Relaxed structures: CF on PtS2

In the stack, the two sheets are strained by up to about 3% to share a cell.

The stack (C26F26Pt7S14), relaxed in r2SCAN+rVV10:
73
Lattice="9.3076 0 0 4.6538 8.0606 0 0 0 22.742" pbc="T T F"
S 3.989 0.767 6.998
S 9.972 1.92 6.998
S 6.649 3.071 6.998
S 3.324 4.223 6.998
S 9.308 5.374 6.997
S 5.984 6.525 6.998
S 11.967 7.677 6.998
Pt 0 0 8.246
Pt 5.984 1.152 8.246
Pt 2.659 2.303 8.246
Pt 8.643 3.454 8.246
Pt 5.319 4.606 8.246
Pt 11.302 5.758 8.246
Pt 7.978 6.909 8.246
S 1.995 0.385 9.493
S 7.977 1.536 9.494
S 4.653 2.687 9.492
S 10.638 3.838 9.493
S 7.312 4.99 9.494
S 3.989 6.14 9.494
S 9.972 7.294 9.494
F 4.248 0.377 12.504
F 6.753 0.997 12.505
F 9.26 1.617 12.505
F 2.458 2.237 12.504
F 4.964 2.857 12.507
F 7.47 3.477 12.504
F 9.975 4.097 12.506
F 3.174 4.717 12.504
F 5.68 5.337 12.504
F 8.186 5.958 12.504
F 10.692 6.577 12.505
F 13.197 7.198 12.505
F 6.396 7.817 12.506
C 4.248 0.377 13.882
C 6.753 0.997 13.882
C 9.26 1.617 13.882
C 2.458 2.237 13.882
C 4.964 2.857 13.884
C 7.47 3.477 13.882
C 9.975 4.097 13.884
C 3.174 4.717 13.882
C 5.68 5.337 13.882
C 8.186 5.957 13.882
C 10.692 6.577 13.883
C 13.197 7.198 13.883
C 6.396 7.817 13.884
C 0.31 0.17 14.366
C 2.816 0.79 14.365
C 5.322 1.41 14.366
C 7.828 2.03 14.365
C 10.334 2.65 14.365
C 3.532 3.27 14.366
C 6.038 3.89 14.366
C 8.544 4.51 14.366
C 11.049 5.13 14.365
C 4.248 5.751 14.365
C 6.754 6.371 14.366
C 9.26 6.99 14.365
C 11.766 7.611 14.366
F 0.31 0.17 15.742
F 2.816 0.79 15.742
F 5.322 1.41 15.742
F 7.828 2.03 15.742
F 10.334 2.65 15.742
F 3.532 3.27 15.742
F 6.038 3.89 15.742
F 8.543 4.51 15.742
F 11.05 5.13 15.742
F 4.248 5.75 15.742
F 6.754 6.37 15.742
F 9.26 6.99 15.742
F 11.765 7.611 15.742
